Relaxed structures from a DFT study of the gas-phase reaction Mo(MeCp)(CO)2(NO) + Si(NH2)4 → Mo(NH2)(CO)2(NO) + Si(NH2)3(cyclo[C(CH3)CHCHCHCH]); second reactant: a molecular model of an amino group, surface modeled: silicon nitride

They can include metastable forms and fragments. Learned potentials proposed many of the starting structures.

A free molecule (2 C, 2 H, 1 Mo, 2 N and 3 O atoms, singlet), relaxed in ωB97X-D3(BJ):
10
pbc="F F F"
Mo -0.181 0.17 0.251
C -1.565 -1.087 -0.455
O -2.353 -1.803 -0.872
C 1.143 -0.769 -0.831
O 1.931 -1.328 -1.448
N 0.092 2.099 -0.169
H -0.415 2.846 0.297
H 0.736 2.529 -0.819
N 0.166 -0.997 1.564
O 0.445 -1.659 2.482

The reactants' complex (8 C, 15 H, 1 Mo, 5 N, 3 O and 1 Si atoms, singlet), relaxed in ωB97X-D3(BJ):
33
pbc="F F F"
Mo 1.119 -0.727 -1.827
C 2.058 0.502 1.209
H 2.821 -0.283 1.317
H 1.131 0.155 1.687
H 2.411 1.394 1.752
C 1.829 0.837 -0.238
C 2.816 0.808 -1.274
H 3.857 0.509 -1.153
C 2.212 1.271 -2.479
H 2.708 1.362 -3.446
C 0.856 1.578 -2.207
H 0.128 1.964 -2.92
C 0.611 1.302 -0.819
H -0.343 1.429 -0.305
C -0.789 -1.157 -2.2
O -1.904 -1.361 -2.379
C 1.654 -1.658 -3.518
O 1.987 -2.178 -4.482
N 1.359 -2.208 -0.854
O 1.538 -3.122 -0.151
N -3.24 -0.725 2.999
H -3.678 -1.61 2.796
H -3.832 -0.134 3.561
Si -2.144 -0.032 1.873
N -1.201 -1.361 1.35
H -0.631 -1.317 0.52
H -0.897 -2.082 1.984
N -2.636 0.702 0.389
H -2.956 0.102 -0.358
H -3.191 1.544 0.432
N -1.492 1.301 2.746
H -0.936 2 2.281
H -1.224 1.194 3.712

An intermediate (8 C, 15 H, 1 Mo, 5 N, 3 O and 1 Si atoms, singlet), relaxed in ωB97X-D3(BJ):
33
pbc="F F F"
Mo -0.972 -1.289 -1.152
C 1.03 0.675 2.626
H 1.838 -0.066 2.664
H 1.48 1.679 2.686
H 0.383 0.542 3.509
C 0.203 0.524 1.335
C -1.009 1.402 1.38
H -0.949 2.491 1.464
C -2.145 0.673 1.306
H -3.17 1.051 1.308
C -1.785 -0.75 1.208
H -2.485 -1.576 1.34
C -0.408 -0.85 1.226
H 0.157 -1.763 1.424
C -2.962 -1.054 -1.341
O -4.094 -0.927 -1.471
C -0.876 -1.652 -3.123
O -0.849 -1.907 -4.239
N -1.19 -3.039 -0.879
O -1.341 -4.183 -0.688
N 1.705 2.239 -0.972
H 2.595 2.653 -0.75
H 1.085 2.872 -1.451
Si 1.24 0.712 -0.3
N 1.25 -0.941 -1.136
H 1.598 -0.901 -2.089
H 1.864 -1.569 -0.631
N 2.847 0.328 0.439
H 3.212 0.974 1.127
H 3.585 0.171 -0.239
N -0.457 0.843 -1.33
H -0.259 1.123 -2.286
H -1.122 1.514 -0.965
